Relaxed structures: Imma BaAg2(011) on C2/m NiPS3(001)

4 cells of BaAg2(011) on 2 of NiPS3(001), with [100] along [010]; the film is strained by +1.4% and +0.3% in the plane and −0.8% along its normal. The learned potential PET-MAD placed the film on the substrate, for up to three pairs of terminations. DFT then relaxed up to 6 Å on each side of the interface, with the rest of the substrate held and the rest of the film rigid, and the same atoms of each slab alone.

The interface (32 Ag, 16 Ba, 32 Ni, 32 P and 96 S atoms), relaxed in r2SCAN+rVV10:
208
Lattice="0 10.0412 0 -11.6016 0 0 0 0 48" pbc="T T F"
S -9.093 0.794 6.935
S -3.292 0.794 6.935
S -6.264 2.51 6.927
S -0.463 2.51 6.927
S -9.093 4.227 6.935
S -3.292 4.227 6.935
S -6.192 5.814 6.935
S -0.392 5.814 6.935
S -9.164 7.531 6.927
S -3.363 7.531 6.927
S -6.192 9.248 6.935
S -0.392 9.248 6.935
P -10.082 2.51 7.378
P -4.281 2.51 7.378
P -7.181 7.531 7.378
P -1.381 7.531 7.378
Ni -7.189 0.839 8.457
Ni -1.388 0.839 8.457
Ni -7.189 4.181 8.457
Ni -1.388 4.181 8.457
Ni -10.089 5.86 8.457
Ni -4.288 5.86 8.457
Ni -10.089 9.202 8.457
Ni -4.288 9.202 8.457
P -10.097 2.51 9.537
P -4.296 2.51 9.537
P -7.196 7.531 9.537
P -1.395 7.531 9.537
S -11.086 0.794 9.979
S -5.285 0.794 9.979
S -8.114 2.51 9.987
S -2.313 2.51 9.987
S -11.086 4.227 9.979
S -5.285 4.227 9.979
S -8.185 5.814 9.979
S -2.385 5.814 9.979
S -11.014 7.531 9.987
S -5.213 7.531 9.987
S -8.185 9.248 9.979
S -2.385 9.248 9.979
S -7.18 0.794 13.265
S -1.379 0.794 13.265
S -10.152 2.51 13.257
S -4.351 2.51 13.257
S -7.18 4.227 13.265
S -1.379 4.227 13.265
S -10.08 5.814 13.265
S -4.279 5.814 13.265
S -7.251 7.531 13.257
S -1.45 7.531 13.257
S -10.08 9.248 13.265
S -4.279 9.248 13.265
P -8.169 2.51 13.707
P -2.368 2.51 13.707
P -11.069 7.531 13.707
P -5.269 7.531 13.707
Ni -11.077 0.839 14.787
Ni -5.276 0.839 14.787
Ni -11.077 4.181 14.787
Ni -5.276 4.181 14.787
Ni -8.176 5.86 14.787
Ni -2.376 5.86 14.787
Ni -8.176 9.202 14.787
Ni -2.376 9.202 14.787
P -8.184 2.51 15.866
P -2.383 2.51 15.866
P -11.084 7.531 15.866
P -5.283 7.531 15.866
S -9.173 0.794 16.309
S -3.372 0.794 16.309
S -6.201 2.51 16.317
S -0.4 2.51 16.317
S -9.173 4.227 16.309
S -3.372 4.227 16.309
S -6.272 5.814 16.309
S -0.472 5.814 16.309
S -9.101 7.531 16.317
S -3.301 7.531 16.317
S -6.272 9.248 16.309
S -0.472 9.248 16.309
S -11.068 0.794 19.594
S -5.267 0.794 19.594
S -8.239 2.51 19.586
S -2.438 2.51 19.586
S -11.068 4.227 19.594
S -5.267 4.227 19.594
S -8.167 5.814 19.594
S -2.367 5.814 19.594
S -11.139 7.531 19.586
S -5.338 7.531 19.586
S -8.167 9.248 19.594
S -2.367 9.248 19.594
P -6.256 2.51 20.037
P -0.455 2.51 20.037
P -9.156 7.531 20.037
P -3.356 7.531 20.037
Ni -9.164 0.839 21.116
Ni -3.363 0.839 21.116
Ni -9.164 4.181 21.116
Ni -3.363 4.181 21.116
Ni -6.263 5.86 21.116
Ni -0.463 5.86 21.116
Ni -6.263 9.202 21.116
Ni -0.463 9.202 21.116
P -6.271 2.51 22.196
P -0.47 2.51 22.196
P -9.171 7.531 22.196
P -3.37 7.531 22.196
S -7.26 0.794 22.638
S -1.459 0.794 22.638
S -10.089 2.51 22.646
S -4.288 2.51 22.646
S -7.26 4.227 22.638
S -1.459 4.227 22.638
S -10.16 5.814 22.638
S -4.359 5.814 22.638
S -7.189 7.531 22.646
S -1.388 7.531 22.646
S -10.16 9.248 22.638
S -4.359 9.248 22.638
S -6.284 2.526 25.939
S -0.495 2.503 25.918
S -9.119 4.207 25.931
S -9.215 7.545 25.937
S -3.395 7.526 25.934
S -6.222 9.262 25.942
S -9.135 0.77 25.969
S -3.323 0.817 25.974
S -3.339 4.256 25.997
S -6.231 5.82 25.969
S -0.413 5.816 25.969
S -0.417 9.245 25.995
P -10.117 2.499 26.369
P -4.317 2.529 26.421
P -7.228 7.55 26.353
P -1.42 7.523 26.393
Ni -7.241 0.862 27.411
Ni -1.438 0.863 27.428
Ni -7.248 4.179 27.423
Ni -1.437 4.165 27.41
Ni -10.1 5.886 27.395
Ni -4.332 9.177 27.402
Ni -4.367 5.885 27.458
Ni -10.142 9.179 27.47
P -7.271 7.562 28.532
P -10.171 2.51 28.561
P -4.37 2.523 28.62
P -1.478 7.516 28.582
S -11.132 4.271 28.924
S -11.175 0.802 29.018
S -5.348 0.768 28.977
S -8.187 2.545 28.993
S -8.273 5.847 28.994
S -2.486 5.8 29.029
S -2.5 9.24 28.984
S -8.259 9.268 29.036
S -2.381 2.493 29.062
S -5.4 4.212 29.081
S -5.316 7.539 29.062
S -11.156 7.541 29.178
Ba -1.092 4.122 31.64
Ba -6.818 1.522 31.682
Ba -0.886 9.193 31.71
Ba -6.732 6.454 31.765
Ag -3.364 1.582 32.275
Ag -9.195 4.043 32.251
Ag -3.316 6.61 32.298
Ag -9.091 9.058 32.306
Ag -10.182 6.568 32.944
Ag -10.188 1.539 32.953
Ag -4.403 4.082 32.977
Ag -4.363 9.104 32.955
Ag -1.163 1.591 34.153
Ag -6.987 4.033 34.166
Ag -1.141 6.598 34.154
Ag -6.926 9.07 34.166
Ag -8.009 1.531 35.182
Ag -2.206 4.089 35.179
Ag -7.996 6.571 35.185
Ag -2.195 9.104 35.169
Ba -4.559 1.564 35.287
Ba -10.367 4.065 35.273
Ba -4.546 6.594 35.3
Ba -10.349 9.074 35.293
Ba -1.246 1.556 37.623
Ba -7.047 4.067 37.623
Ba -1.246 6.577 37.623
Ba -7.047 9.087 37.623
Ag -9.395 1.561 37.747
Ag -3.594 4.071 37.747
Ag -9.395 6.581 37.747
Ag -3.594 9.092 37.747
Ag -4.633 1.56 38.715
Ag -10.434 4.071 38.715
Ag -4.633 6.581 38.715
Ag -10.434 9.091 38.715
Ag -7.176 1.556 40.013
Ag -1.375 4.066 40.013
Ag -7.176 6.577 40.013
Ag -1.375 9.087 40.013
Ag -2.466 1.554 40.627
Ag -8.267 4.065 40.627
Ag -2.466 6.575 40.627
Ag -8.267 9.085 40.627
Ba -10.573 1.555 41.046
Ba -4.772 4.066 41.046
Ba -10.573 6.576 41.046
Ba -4.772 9.086 41.046

The strained slab of Imma BaAg2(011) alone (32 Ag and 16 Ba atoms), relaxed in r2SCAN+rVV10:
48
Lattice="0 10.0412 0 -11.6016 0 0 0 0 22.4" pbc="T T F"
Ba -6.831 1.565 6.619
Ba -1.03 4.075 6.619
Ba -6.831 6.586 6.619
Ba -1.03 9.096 6.619
Ag -3.335 1.567 7.041
Ag -9.136 4.077 7.041
Ag -3.335 6.587 7.041
Ag -9.136 9.098 7.041
Ag -10.222 1.567 7.652
Ag -4.421 4.077 7.652
Ag -10.222 6.587 7.652
Ag -4.421 9.098 7.652
Ag -1.162 1.569 8.941
Ag -6.962 4.079 8.941
Ag -1.162 6.589 8.941
Ag -6.962 9.1 8.941
Ag -8.008 1.566 9.925
Ag -2.207 4.077 9.925
Ag -8.008 6.587 9.925
Ag -2.207 9.097 9.925
Ba -4.552 1.563 10.044
Ba -10.353 4.073 10.044
Ba -4.552 6.583 10.044
Ba -10.353 9.094 10.044
Ba -1.264 1.562 12.359
Ba -7.065 4.072 12.359
Ba -1.264 6.582 12.359
Ba -7.065 9.093 12.359
Ag -9.413 1.566 12.482
Ag -3.612 4.076 12.482
Ag -9.413 6.587 12.482
Ag -3.612 9.097 12.482
Ag -4.651 1.566 13.45
Ag -10.452 4.076 13.45
Ag -4.651 6.586 13.45
Ag -10.452 9.097 13.45
Ag -7.194 1.561 14.748
Ag -1.393 4.072 14.748
Ag -7.194 6.582 14.748
Ag -1.393 9.092 14.748
Ag -2.484 1.56 15.362
Ag -8.285 4.07 15.362
Ag -2.484 6.58 15.362
Ag -8.285 9.091 15.362
Ba -10.591 1.561 15.781
Ba -4.79 4.071 15.781
Ba -10.591 6.581 15.781
Ba -4.79 9.091 15.781
